Relaxed structures: F-43m InSb(110) on Pnma SrHfO3(001)

3 cells of InSb(110) on 2 of SrHfO3(001), with [1-1-2] along [010]; the film is strained by +2.2% and +1.9% in the plane and −1.3% along its normal. The learned potential PET-MAD placed the film on the substrate, for up to three pairs of terminations. DFT then relaxed up to 6 Å on each side of the interface, with the rest of the substrate held and the rest of the film rigid, and the same atoms of each slab alone.

The interface (28 Hf, 30 In, 84 O, 30 Sb and 28 Sr atoms), relaxed in r2SCAN+rVV10:
200
Lattice="0 8.1463 0 -11.558 0 0 0 0 56" pbc="T T F"
O -7.724 0.053 7.056
O -1.945 0.053 7.056
O -9.693 3.99 7.168
O -3.914 3.99 7.168
O -11.478 6.12 7.755
O -5.699 6.12 7.755
Sr -8.748 6.144 7.984
Sr -2.97 6.144 7.984
Sr -8.648 2.06 8.085
Sr -2.869 2.06 8.085
Hf -6.087 8.093 8.089
Hf -0.308 8.093 8.089
O -5.868 2.034 8.248
O -0.089 2.034 8.248
Hf -11.341 4.112 8.171
Hf -5.562 4.112 8.171
O -7.473 4.314 9.274
O -1.694 4.314 9.274
O -10.089 7.964 9.477
O -4.31 7.964 9.477
O -7.152 7.778 9.671
O -1.373 7.778 9.671
O -10.43 4.251 9.897
O -4.651 4.251 9.897
O -8.712 2.035 10.618
O -2.933 2.035 10.618
Hf -8.692 0.001 10.99
Hf -2.913 0.001 10.99
Sr -11.453 2.029 10.985
Sr -5.674 2.029 10.985
Hf -8.628 4.072 10.978
Hf -2.849 4.072 10.978
Sr -5.838 6.144 11
Sr -0.059 6.144 11
O -8.684 6.103 11.381
O -2.905 6.103 11.381
O -7.042 0.291 12.259
O -1.263 0.291 12.259
O -7.042 3.782 12.259
O -1.263 3.782 12.259
O -9.931 0.291 12.623
O -4.152 0.291 12.623
O -9.931 3.782 12.623
O -4.152 3.782 12.623
O -11.479 6.11 13.489
O -5.7 6.11 13.489
Hf -5.779 0 13.881
Hf 0 0 13.881
Sr -8.527 2.037 13.852
Sr -2.748 2.037 13.852
Hf -5.779 4.073 13.881
Hf 0 4.073 13.881
Sr -8.81 6.11 13.911
Sr -3.031 6.11 13.911
O -5.858 2.037 14.274
O -0.079 2.037 14.274
O -7.406 4.364 15.14
O -1.627 4.364 15.14
O -7.406 7.855 15.14
O -1.627 7.855 15.14
O -10.295 4.364 15.504
O -4.516 4.364 15.504
O -10.295 7.855 15.504
O -4.516 7.855 15.504
O -8.748 2.037 16.369
O -2.969 2.037 16.369
Sr -5.92 6.11 16.732
Sr -0.141 6.11 16.732
Hf -8.668 0 16.762
Hf -2.889 0 16.762
Sr -11.417 2.037 16.792
Sr -5.638 2.037 16.792
Hf -8.668 4.073 16.762
Hf -2.889 4.073 16.762
O -8.589 6.11 17.155
O -2.81 6.11 17.155
O -7.042 0.291 18.021
O -1.263 0.291 18.021
O -7.042 3.782 18.021
O -1.263 3.782 18.021
O -9.931 0.291 18.384
O -4.152 0.291 18.384
O -9.931 3.782 18.384
O -4.152 3.782 18.384
O -11.479 6.11 19.25
O -5.7 6.11 19.25
Hf -5.779 0 19.643
Hf 0 0 19.643
Sr -8.527 2.037 19.613
Sr -2.748 2.037 19.613
Hf -5.779 4.073 19.643
Hf 0 4.073 19.643
Sr -8.81 6.11 19.673
Sr -3.031 6.11 19.673
O -5.858 2.037 20.036
O -0.079 2.037 20.036
O -7.406 4.364 20.901
O -1.627 4.364 20.901
O -7.406 7.855 20.901
O -1.627 7.855 20.901
O -10.249 7.805 21.18
O -4.484 7.872 21.211
O -10.303 4.347 21.293
O -4.535 4.257 21.308
O -8.697 2.042 22.14
O -2.732 2.037 22.171
Hf -2.889 0.002 22.53
Sr -5.737 2.035 22.477
Hf -8.673 4.079 22.521
Sr -5.886 6.104 22.473
Sr -0.098 6.136 22.534
Hf -8.672 8.142 22.5
Sr -11.516 2.051 22.559
Hf -2.919 4.06 22.57
O -8.58 6.109 22.882
O -2.995 6.103 22.874
O -6.908 3.818 23.651
O -1.149 4.016 23.712
O -10.211 0.275 23.832
O -4.394 0.522 23.858
O -7.245 0.289 23.98
O -1.494 8.136 24.071
O -9.863 3.832 24.216
O -4.038 3.756 24.308
O -5.773 6.177 24.992
O -11.347 6.067 25.209
Sr -8.549 2.03 25.316
Hf -5.536 0.067 25.364
Hf -0.083 4.023 25.357
Hf -5.912 4.133 25.387
Sr -8.686 6.093 25.369
Sr -2.891 6.104 25.414
Hf -11.357 8.139 25.424
O -0.157 1.994 25.499
Sr -2.782 1.937 25.715
O -5.964 2.016 26.034
O -7.593 4.251 26.282
O -3.965 8.041 26.432
O -9.608 8.061 26.464
O -1.652 4.199 26.591
Sb -4.868 4.96 28.208
Sb -1.222 7.702 28.189
In -6.387 2.561 28.335
Sb -9.245 2.721 28.349
In -10.031 0.057 28.61
In -2.057 4.982 28.558
Sb -5.09 0.957 30.394
In -2.226 0.888 30.473
In -5.908 6.375 30.454
Sb -8.773 6.49 30.488
Sb -1.082 3.517 30.679
In -9.838 3.897 30.743
Sb -8.848 2.309 32.788
In -5.98 2.333 32.787
Sb -4.995 5.024 32.788
In -2.127 5.048 32.787
Sb -1.143 7.739 32.788
In -9.832 7.764 32.787
Sb -4.995 0.951 35.066
In -2.127 0.975 35.066
In -9.832 3.691 35.066
Sb -1.143 3.666 35.066
Sb -8.848 6.382 35.066
In -5.98 6.406 35.066
Sb -8.848 2.309 37.344
In -5.98 2.333 37.344
Sb -4.995 5.024 37.344
In -2.127 5.048 37.344
Sb -1.143 7.739 37.344
In -9.832 7.764 37.344
Sb -4.995 0.951 39.623
In -2.127 0.975 39.622
In -9.832 3.691 39.622
Sb -1.143 3.666 39.623
Sb -8.848 6.382 39.623
In -5.98 6.406 39.622
Sb -8.848 2.309 41.901
In -5.98 2.333 41.9
Sb -4.995 5.024 41.901
In -2.127 5.048 41.9
Sb -1.143 7.739 41.901
In -9.832 7.764 41.9
Sb -4.995 0.951 44.179
In -2.127 0.975 44.178
In -9.832 3.691 44.178
Sb -1.143 3.666 44.179
Sb -8.848 6.382 44.179
In -5.98 6.406 44.178
Sb -8.825 2.267 46.435
Sb -4.972 4.983 46.435
Sb -1.119 7.698 46.435
In -5.96 2.297 46.506
In -2.107 5.013 46.506
In -9.813 7.728 46.506
In -2.396 1.365 48.153
In -10.101 4.08 48.153
In -6.249 6.796 48.153
Sb -5.096 1.102 48.953
Sb -1.244 3.817 48.953
Sb -8.949 6.533 48.953

The strained slab of F-43m InSb(110) alone (30 In and 30 Sb atoms), relaxed in r2SCAN+rVV10:
60
Lattice="0 8.1463 0 -11.558 0 0 0 0 34.56" pbc="T T F"
Sb -8.955 2.464 6.803
Sb -5.102 5.181 6.802
Sb -1.251 7.897 6.801
In -10.107 0.006 7.614
In -6.251 2.722 7.613
In -2.4 5.438 7.614
In -2.095 0.935 9.246
In -9.801 3.651 9.247
In -5.948 6.367 9.247
Sb -4.963 0.911 9.334
Sb -1.111 3.626 9.334
Sb -8.816 6.342 9.334
Sb -8.845 2.314 11.583
In -5.977 2.338 11.582
Sb -4.992 5.03 11.583
In -2.124 5.054 11.582
Sb -1.14 7.745 11.583
In -9.829 7.769 11.582
Sb -4.992 0.956 13.861
In -2.124 0.981 13.86
In -9.829 3.696 13.86
Sb -1.14 3.672 13.861
Sb -8.845 6.387 13.861
In -5.977 6.412 13.86
Sb -8.845 2.314 16.139
In -5.977 2.338 16.138
Sb -4.992 5.03 16.139
In -2.124 5.054 16.138
Sb -1.14 7.745 16.139
In -9.829 7.769 16.138
Sb -4.992 0.956 18.417
In -2.124 0.981 18.417
In -9.829 3.696 18.417
Sb -1.14 3.672 18.417
Sb -8.845 6.387 18.417
In -5.977 6.412 18.417
Sb -8.845 2.314 20.695
In -5.977 2.338 20.695
Sb -4.992 5.03 20.695
In -2.124 5.054 20.695
Sb -1.14 7.745 20.695
In -9.829 7.769 20.695
Sb -4.992 0.956 22.974
In -2.124 0.981 22.973
In -9.829 3.696 22.973
Sb -1.14 3.672 22.974
Sb -8.845 6.387 22.974
In -5.977 6.412 22.973
Sb -8.822 2.273 25.23
Sb -4.969 4.988 25.23
Sb -1.116 7.704 25.23
In -5.957 2.303 25.301
In -2.104 5.018 25.301
In -9.81 7.733 25.301
In -2.393 1.371 26.947
In -10.098 4.086 26.947
In -6.246 6.801 26.947
Sb -5.093 1.107 27.747
Sb -1.241 3.823 27.747
Sb -8.946 6.538 27.747

The interface (28 Hf, 30 In, 84 O, 30 Sb and 28 Sr atoms), relaxed in r2SCAN+rVV10:
200
Lattice="0 8.1463 0 -11.558 0 0 0 0 56" pbc="T T F"
O -9.655 0.051 7.011
O -3.876 0.051 7.011
O -9.656 4.026 7.012
O -3.877 4.026 7.012
O -5.981 6.112 7.542
O -0.202 6.112 7.542
Sr -8.54 6.114 7.717
Sr -2.761 6.114 7.717
Sr -8.521 2.041 7.873
Sr -2.742 2.041 7.873
O -5.953 2.039 7.961
O -0.174 2.039 7.961
Hf -11.323 4.12 7.973
Hf -5.544 4.12 7.973
Hf -11.323 8.103 7.972
Hf -5.544 8.103 7.972
O -7.443 4.258 9.129
O -1.664 4.258 9.129
O -7.442 7.964 9.129
O -1.663 7.964 9.129
O -10.432 4.311 9.7
O -4.653 4.311 9.7
O -10.432 7.907 9.699
O -4.653 7.907 9.699
O -8.818 2.038 10.402
O -3.039 2.038 10.402
Hf -8.637 0.008 10.774
Hf -2.858 0.008 10.774
Sr -11.411 2.038 10.833
Sr -5.631 2.038 10.833
Hf -8.637 4.067 10.775
Hf -2.858 4.067 10.775
Sr -5.95 6.111 10.82
Sr -0.171 6.111 10.82
O -8.573 6.111 11.164
O -2.794 6.111 11.164
O -7.042 0.291 12.063
O -1.263 0.291 12.063
O -7.042 3.782 12.063
O -1.263 3.782 12.063
O -9.931 0.291 12.427
O -4.152 0.291 12.427
O -9.931 3.782 12.427
O -4.152 3.782 12.427
O -11.479 6.11 13.292
O -5.7 6.11 13.292
Hf -5.779 0 13.685
Hf 0 0 13.685
Sr -8.527 2.037 13.655
Sr -2.748 2.037 13.655
Hf -5.779 4.073 13.685
Hf 0 4.073 13.685
Sr -8.81 6.11 13.715
Sr -3.031 6.11 13.715
O -5.858 2.037 14.078
O -0.079 2.037 14.078
O -7.406 4.364 14.944
O -1.627 4.364 14.944
O -7.406 7.855 14.944
O -1.627 7.855 14.944
O -10.295 4.364 15.307
O -4.516 4.364 15.307
O -10.295 7.855 15.307
O -4.516 7.855 15.307
O -8.748 2.037 16.173
O -2.969 2.037 16.173
Sr -5.92 6.11 16.536
Sr -0.141 6.11 16.536
Hf -8.668 0 16.566
Hf -2.889 0 16.566
Sr -11.417 2.037 16.596
Sr -5.638 2.037 16.596
Hf -8.668 4.073 16.566
Hf -2.889 4.073 16.566
O -8.589 6.11 16.959
O -2.81 6.11 16.959
O -7.042 0.291 17.824
O -1.263 0.291 17.824
O -7.042 3.782 17.824
O -1.263 3.782 17.824
O -9.931 0.291 18.188
O -4.152 0.291 18.188
O -9.931 3.782 18.188
O -4.152 3.782 18.188
O -11.479 6.11 19.054
O -5.7 6.11 19.054
Hf -5.779 0 19.447
Hf 0 0 19.447
Sr -8.527 2.037 19.417
Sr -2.748 2.037 19.417
Hf -5.779 4.073 19.447
Hf 0 4.073 19.447
Sr -8.81 6.11 19.476
Sr -3.031 6.11 19.476
O -5.858 2.037 19.839
O -0.079 2.037 19.839
O -7.406 4.364 20.705
O -1.627 4.364 20.705
O -7.406 7.855 20.705
O -1.627 7.855 20.705
O -10.271 4.369 21.083
O -4.522 4.36 21.083
O -10.284 7.856 21.078
O -4.509 7.856 21.071
O -2.999 2.038 21.934
O -8.765 2.035 21.987
Sr -11.377 1.996 22.307
Sr -5.59 2.003 22.322
Hf -8.638 4.082 22.337
Hf -2.928 4.069 22.337
Sr -5.888 6.108 22.31
Sr -0.172 6.141 22.281
Hf -2.895 0.011 22.361
Hf -8.7 8.129 22.355
O -8.466 6.11 22.725
O -2.786 6.107 22.702
O -1.115 0.218 23.385
O -6.85 3.792 23.432
O -1.164 3.794 23.452
O -7.011 0.338 23.597
O -9.875 0.141 24.016
O -4.158 0.241 23.992
O -9.82 3.913 24.031
O -4.031 3.868 24.056
O -11.491 6.09 24.898
O -5.593 6.14 24.92
Hf -0.093 4.018 25.03
Hf -5.934 0.031 25.174
Hf -0.241 0.033 25.199
Hf -5.95 4.08 25.188
Sr -8.867 6.134 25.216
Sr -3.001 6.089 25.197
Sr -8.729 2.028 25.304
O -11.351 2.029 25.421
Sr -2.998 2.104 25.528
O -5.577 2.026 25.665
O -7.647 4.246 26.025
O -2.003 8.129 25.995
O -1.545 4.158 26.381
O -7.503 7.86 26.402
Sb -11.184 7.356 28.117
Sb -4.155 4.925 28.199
In -1.288 4.962 28.36
Sb -7.92 2.332 28.458
In -8.347 7.756 28.465
In -5.205 2.411 28.906
In -0.737 0.615 30.363
Sb -3.695 0.656 30.517
Sb -0.099 3.412 30.482
Sb -7.647 6.105 30.621
In -4.852 6.19 30.621
In -8.834 3.531 30.74
Sb -7.671 2.058 32.824
In -4.803 2.082 32.823
Sb -3.819 4.774 32.824
In -0.951 4.798 32.823
Sb -11.524 7.489 32.824
In -8.656 7.513 32.823
Sb -3.819 0.7 35.102
In -0.951 0.725 35.101
Sb -11.524 3.416 35.102
In -8.656 3.44 35.101
Sb -7.671 6.131 35.102
In -4.803 6.155 35.101
Sb -7.671 2.058 37.38
In -4.803 2.082 37.38
Sb -3.819 4.774 37.38
In -0.951 4.798 37.38
Sb -11.524 7.489 37.38
In -8.656 7.513 37.38
Sb -3.819 0.7 39.658
In -0.951 0.725 39.658
Sb -11.524 3.416 39.658
In -8.656 3.44 39.658
Sb -7.671 6.131 39.658
In -4.803 6.155 39.658
Sb -7.671 2.058 41.937
In -4.803 2.082 41.936
Sb -3.819 4.774 41.937
In -0.951 4.798 41.936
Sb -11.524 7.489 41.937
In -8.656 7.513 41.936
Sb -3.819 0.7 44.215
In -0.951 0.725 44.214
Sb -11.524 3.416 44.215
In -8.656 3.44 44.214
Sb -7.671 6.131 44.215
In -4.803 6.155 44.214
Sb -7.648 2.017 46.471
In -4.784 2.047 46.542
Sb -3.796 4.732 46.471
In -0.931 4.762 46.542
Sb -11.501 7.448 46.471
In -8.636 7.478 46.542
In -1.22 1.114 48.188
In -8.925 3.83 48.188
In -5.072 6.545 48.188
Sb -3.92 0.851 48.988
Sb -0.067 3.567 48.988
Sb -7.773 6.282 48.988
